Relaxed structures from a DFT study of Ca on Ga's site at the I1 stacking fault on (0001) in GaN (P63mc)

They can include metastable forms and reference structures, such as a clean host or a free molecule. Learned potentials proposed many of the starting structures, and made any amorphous part.

A guest at one site (CaGa107N108, charge -1), relaxed in r2SCAN:
216
Lattice="9.551 -5.5143 0 0 11.0286 0 -1.5918 0.9191 23.3344" pbc="T T T"
Ga 7.958 -2.755 0
Ga 3.183 -0.007 0.036
Ga 9.549 -0.001 0.001
Ga 1.586 2.76 0.036
Ga 4.781 2.76 0.036
Ga 7.959 2.759 0.001
Ga 6.369 5.513 0
Ga 1.593 8.27 0
Ga 4.774 8.27 0.001
N 7.955 -2.756 1.96
N 0.001 0.001 1.958
N 3.183 -0.027 1.998
N 6.365 0.001 1.958
N 1.568 2.77 1.998
N 4.799 2.77 1.998
N 7.962 2.759 1.96
N -0.004 5.516 1.96
N 3.183 5.512 1.958
N 6.37 5.516 1.96
N 1.591 8.267 1.96
N 4.775 8.267 1.96
Ga 6.367 -3.676 2.591
Ga 4.78 -0.926 2.603
Ga 7.957 -0.918 2.59
Ga -0.008 1.837 2.603
Ga 3.183 1.838 2.562
Ga 6.375 1.837 2.603
Ga 1.588 4.602 2.603
Ga 4.779 4.602 2.603
Ga 7.961 4.596 2.59
Ga 3.183 7.35 2.59
Ga 0 7.352 2.591
Ga 1.587 10.103 2.603
N 6.367 -3.676 4.549
N 7.96 -0.92 4.549
N 3.183 1.838 4.539
N 7.958 4.594 4.549
N 0 7.352 4.549
N 3.183 7.353 4.549
N 4.78 -0.922 4.558
N -0.005 1.835 4.558
N 6.372 1.835 4.558
N 1.592 4.601 4.558
N 4.775 4.601 4.558
N 1.586 10.106 4.558
Ga 7.957 -2.757 5.185
Ga 3.183 0.003 5.175
Ga 6.37 -0.002 5.188
Ga 1.594 2.755 5.176
Ga 4.772 2.755 5.175
Ga 7.96 2.757 5.185
Ga -0.002 5.515 5.185
Ga 3.183 5.517 5.188
Ga 6.368 5.515 5.185
Ga 1.591 8.269 5.185
Ga 4.775 8.269 5.185
Ga -0.003 11.027 5.188
N 7.958 -2.757 7.139
N -0.001 0 7.141
N 3.183 0 7.133
N 6.368 -0.001 7.141
N 1.591 2.757 7.134
N 4.775 2.757 7.133
N 7.96 2.758 7.139
N -0.001 5.514 7.139
N 3.183 5.515 7.141
N 6.368 5.515 7.139
N 1.592 8.27 7.139
N 4.775 8.27 7.139
Ga 6.368 -3.676 7.775
Ga 1.593 -0.919 7.772
Ga 4.774 -0.919 7.772
Ga 7.959 -0.919 7.776
Ga 0.001 1.839 7.773
Ga 3.183 1.838 7.771
Ga 6.366 1.839 7.772
Ga 1.591 4.594 7.773
Ga 4.775 4.594 7.772
Ga 7.96 4.595 7.776
Ga 0 7.351 7.775
Ga 3.183 7.351 7.776
N 6.368 -3.676 9.725
N 1.592 -0.919 9.723
N 4.774 -0.919 9.723
N 7.959 -0.92 9.726
N 0 1.838 9.725
N 3.183 1.838 9.724
N 6.366 1.839 9.723
N 1.591 4.594 9.725
N 4.775 4.595 9.723
N 7.96 4.595 9.726
N -0.001 7.351 9.725
N 3.184 7.351 9.726
Ga 4.775 -2.757 10.362
Ga 7.96 -2.757 10.365
Ga 0.001 0 10.364
Ga 3.182 0 10.363
Ga 6.366 0 10.359
Ga 1.592 2.757 10.365
Ga 4.774 2.757 10.363
Ga 7.958 2.757 10.362
Ga 0 5.513 10.365
Ga 3.184 5.512 10.364
Ga 6.367 5.514 10.36
Ga 1.592 8.271 10.36
N 4.775 -2.757 12.31
N 7.96 -2.756 12.314
N 0.002 0 12.314
N 3.182 0 12.313
N 6.367 0 12.307
N 1.592 2.757 12.315
N 4.774 2.758 12.313
N 7.959 2.757 12.31
N -0.001 5.512 12.314
N 3.184 5.512 12.314
N 6.367 5.514 12.308
N 1.592 8.271 12.308
Ga 6.366 -1.837 12.956
Ga 1.592 0.921 12.966
Ga 4.777 0.918 12.954
Ga 7.957 0.919 12.956
Ga 0.002 3.674 12.967
Ga 3.181 3.674 12.966
Ga 6.368 3.677 12.956
Ga 1.592 6.435 12.955
Ga 4.777 6.433 12.956
Ga 7.957 6.432 12.955
Ga 0 9.188 12.956
Ga 3.183 9.189 12.956
N 6.364 -1.836 14.899
N 1.592 0.921 14.914
N 4.779 0.916 14.895
N 7.955 0.92 14.899
N 0.002 3.674 14.914
N 3.181 3.674 14.914
N 6.37 3.679 14.899
N 1.592 6.438 14.896
N 4.779 6.435 14.899
N 7.955 6.43 14.896
N 0 9.186 14.899
N 3.183 9.186 14.899
Ga 7.951 -2.762 15.543
Ga 3.191 -0.005 15.543
Ga 4.783 2.753 15.543
Ga 0 5.522 15.543
Ga 3.184 5.522 15.543
Ga -0.008 11.024 15.543
Ga 4.775 -2.757 15.551
Ga 6.368 -0.001 15.555
Ga 1.592 2.757 15.586
Ga 7.959 2.757 15.551
Ga 6.366 5.513 15.555
Ga 1.592 8.272 15.555
N 4.775 -2.757 17.493
N 7.937 -2.768 17.476
N 3.203 -0.014 17.476
N 6.37 -0.002 17.501
N 4.797 2.746 17.476
N 1.592 2.757 17.547
N 7.959 2.757 17.493
N -0.002 5.538 17.476
N 3.185 5.538 17.476
N 6.364 5.512 17.501
N 1.592 8.275 17.501
N -0.02 11.015 17.476
Ga 7.96 -4.595 18.146
Ga 1.592 0.868 18.131
Ga 4.774 0.92 18.146
Ga -0.044 3.701 18.131
Ga 3.228 3.701 18.131
Ga 1.592 6.432 18.146
Ga 6.362 -1.839 18.151
Ga 7.957 0.924 18.151
Ga 6.372 3.675 18.151
Ga 4.777 6.438 18.151
Ga -0.004 9.186 18.151
Ga 3.187 9.186 18.151
N 1.592 0.652 20.007
N -0.231 3.809 20.008
N 3.414 3.809 20.008
N 7.969 -4.59 20.1
N 6.318 -1.825 20.098
N 4.765 0.925 20.1
N 7.923 0.954 20.098
N 6.416 3.69 20.098
N 1.592 6.421 20.1
N 4.812 6.469 20.098
N -0.013 9.141 20.098
N 3.196 9.141 20.098
Ga 7.916 -2.733 20.728
Ga 3.184 -0.049 20.728
Ga 6.357 0.005 20.733
Ca 1.592 2.757 20.699
Ga 4.818 2.781 20.728
Ga -0.043 5.539 20.728
Ga 3.226 5.539 20.728
Ga 6.377 5.52 20.733
Ga 1.592 8.26 20.733
Ga -0.001 10.979 20.728
Ga 4.775 -2.757 20.751
Ga 7.959 2.757 20.751
N 4.775 -2.757 22.708
N 7.954 -2.754 22.697
N 3.183 -0.006 22.697
N 6.365 0.001 22.696
N 4.78 2.76 22.697
N 7.959 2.757 22.708
N -0.006 5.517 22.697
N 3.189 5.517 22.697
N 6.369 5.515 22.696
N 1.592 8.269 22.696
N 0 11.023 22.697
N 1.592 2.757 22.942
Ga -1.587 0.922 23.327
Ga 4.77 0.922 23.327
Ga 1.591 6.427 23.327

A guest at one site (CaGa107N108, charge -1), relaxed in r2SCAN:
216
Lattice="9.551 -5.5143 0 0 11.0286 0 -1.5918 0.9191 23.3344" pbc="T T T"
Ga 6.367 0 0.009
Ga 3.183 5.514 0.009
N 4.777 -2.759 1.954
N 7.959 -2.752 1.955
N 3.188 -0.004 1.955
N 6.367 0 1.966
N 1.591 2.763 1.955
N 4.773 2.756 1.954
N 7.954 2.754 1.955
N 0 5.517 1.954
N 3.183 5.514 1.966
N 6.362 5.511 1.955
N 1.597 8.269 1.955
N 0 0 2.199
Ga 6.372 -3.68 2.584
Ga 1.597 -0.922 2.628
Ga 4.776 -0.921 2.592
Ga 7.96 -0.918 2.592
Ga 0 1.844 2.628
Ga 3.178 1.835 2.584
Ga 6.365 1.838 2.592
Ga 1.59 4.596 2.592
Ga 4.775 4.593 2.592
Ga 7.953 4.592 2.628
Ga 0 7.358 2.584
Ga 3.185 7.353 2.592
N 6.369 -3.677 4.549
N 3.182 1.837 4.549
N 0 7.354 4.549
N 1.615 -0.933 4.59
N 4.779 -0.921 4.552
N 7.959 -0.915 4.552
N 6.364 1.836 4.552
N 0 1.865 4.59
N 1.592 4.599 4.552
N 4.772 4.593 4.552
N 7.936 4.582 4.59
N 3.187 7.35 4.552
Ga 4.777 -2.759 5.182
Ga 7.954 -2.751 5.194
Ga 0 0 5.154
Ga 3.191 0 5.195
Ga 6.367 0 5.183
Ga 7.955 2.75 5.194
Ga 1.596 2.763 5.194
Ga 4.773 2.756 5.182
Ga 0 5.516 5.182
Ga 3.183 5.514 5.183
Ga 6.359 5.515 5.195
Ga 1.595 8.264 5.195
N 4.775 -2.757 7.141
N 7.954 -2.755 7.15
N 0 0 7.131
N 6.367 0 7.141
N 1.597 2.76 7.15
N 4.776 2.757 7.141
N 7.959 2.751 7.15
N 0 5.513 7.141
N 3.183 5.514 7.141
N 6.362 5.517 7.15
N 3.188 0.003 7.15
N 1.591 8.265 7.15
Ga 6.365 -3.675 7.78
Ga 1.589 -0.918 7.767
Ga 4.777 -0.92 7.777
Ga 7.959 -0.918 7.777
Ga 0 1.835 7.767
Ga 3.186 1.839 7.78
Ga 6.366 1.837 7.777
Ga 1.592 4.597 7.777
Ga 4.774 4.594 7.777
Ga 7.961 4.596 7.767
Ga 0 7.349 7.78
Ga 3.185 7.351 7.777
N 6.366 -3.676 9.733
N 1.591 -0.919 9.726
N 4.776 -0.92 9.731
N 7.959 -0.918 9.731
N 0 1.838 9.726
N 3.184 1.839 9.733
N 6.366 1.837 9.731
N 1.592 4.596 9.731
N 4.775 4.594 9.731
N 7.959 4.595 9.726
N -0.001 7.351 9.733
N 3.185 7.352 9.731
Ga 4.776 -2.758 10.367
Ga 7.96 -2.758 10.363
Ga -0.001 0 10.36
Ga 3.182 -0.001 10.362
Ga 6.367 -0.001 10.365
Ga 1.59 2.757 10.363
Ga 4.776 2.757 10.366
Ga 7.959 2.758 10.363
Ga 0 5.514 10.366
Ga 3.184 5.514 10.365
Ga 6.368 5.513 10.363
Ga 1.592 8.272 10.362
N 4.776 -2.758 12.319
N 7.959 -2.758 12.317
N -0.001 0 12.315
N 3.183 0 12.315
N 6.367 -0.001 12.317
N 1.59 2.756 12.317
N 4.776 2.757 12.318
N 7.959 2.758 12.317
N 0 5.513 12.318
N 3.184 5.515 12.317
N 6.368 5.514 12.317
N 1.591 8.272 12.315
Ga 7.959 -4.596 12.961
Ga 3.183 -1.838 12.957
Ga 6.369 -1.839 12.961
Ga 1.59 0.918 12.959
Ga 4.775 0.918 12.958
Ga 7.959 0.919 12.957
Ga -0.001 3.675 12.961
Ga 3.183 3.676 12.957
Ga 6.367 3.677 12.961
Ga 1.592 6.434 12.958
Ga 4.777 6.432 12.961
Ga 0 9.192 12.959
N 7.959 -4.596 14.909
N 3.183 -1.838 14.902
N 6.369 -1.839 14.909
N 1.59 0.917 14.908
N 4.775 0.919 14.904
N 7.959 0.919 14.902
N -0.002 3.675 14.909
N 3.183 3.676 14.902
N 6.367 3.678 14.909
N 1.592 6.433 14.904
N 4.777 6.432 14.909
N 0 9.192 14.908
Ga 4.774 -2.757 15.547
Ga 3.184 -0.002 15.548
Ga 6.368 0.001 15.548
Ga 1.593 2.758 15.547
Ga 4.773 2.756 15.548
Ga 7.959 2.755 15.547
Ga -0.001 5.516 15.548
Ga 3.182 5.513 15.548
Ga 1.593 8.271 15.548
Ga 7.959 -2.76 15.559
Ga -0.003 0.001 15.558
Ga 6.37 5.515 15.559
N 4.771 -2.755 17.488
N 7.959 -2.76 17.506
N -0.003 0.001 17.506
N 3.187 -0.003 17.491
N 6.368 0.004 17.491
N 1.596 2.759 17.488
N 4.771 2.755 17.491
N 7.959 2.752 17.488
N -0.001 5.518 17.491
N 3.18 5.511 17.491
N 6.37 5.515 17.506
N 1.596 8.27 17.491
Ga 3.183 -1.838 18.147
Ga 6.36 -1.834 18.135
Ga 1.599 0.923 18.135
Ga 4.775 0.919 18.144
Ga 7.959 0.918 18.147
Ga 0.007 3.68 18.135
Ga 3.184 3.676 18.147
Ga 6.367 3.667 18.135
Ga 1.592 6.433 18.144
Ga 4.768 6.437 18.135
Ga 0 9.182 18.135
Ga 7.959 -4.596 18.178
N 7.959 -4.595 20.139
N 3.18 -1.837 20.093
N 6.347 -1.825 20.068
N 1.613 0.929 20.068
N 4.775 0.919 20.085
N 7.959 0.915 20.093
N 0.019 3.69 20.068
N 3.186 3.678 20.093
N 6.365 3.652 20.068
N 1.591 6.433 20.085
N 4.754 6.444 20.068
N 0.001 9.166 20.068
Ga 4.777 -2.758 20.738
Ga 7.959 -2.706 20.723
Ga 0.044 -0.026 20.723
Ga 3.189 0 20.743
Ga 6.364 0.004 20.743
Ga 1.59 2.756 20.738
Ga 4.773 2.752 20.743
Ga 7.959 2.758 20.738
Ga 0.003 5.518 20.743
Ga 3.178 5.515 20.743
Ga 6.323 5.489 20.723
Ga 1.594 8.266 20.743
N 7.959 -2.491 22.6
N 0.23 -0.133 22.6
N 6.136 5.381 22.6
N 4.786 -2.763 22.692
N 3.233 -0.014 22.69
N 6.354 0.049 22.69
N 4.739 2.721 22.69
N 1.581 2.751 22.692
N 7.959 2.769 22.692
N 3.134 5.5 22.69
N 0.012 5.564 22.69
N 1.628 8.236 22.69
Ca 7.959 -4.595 23.291
Ga 3.193 -1.844 23.326
Ga 6.367 -1.789 23.32
Ga 1.634 0.895 23.32
Ga 0 3.725 23.32
Ga 3.174 3.67 23.326
Ga 6.325 3.651 23.32
Ga -1.592 6.444 23.326
Ga 4.733 6.409 23.32
Ga 0.042 9.166 23.32
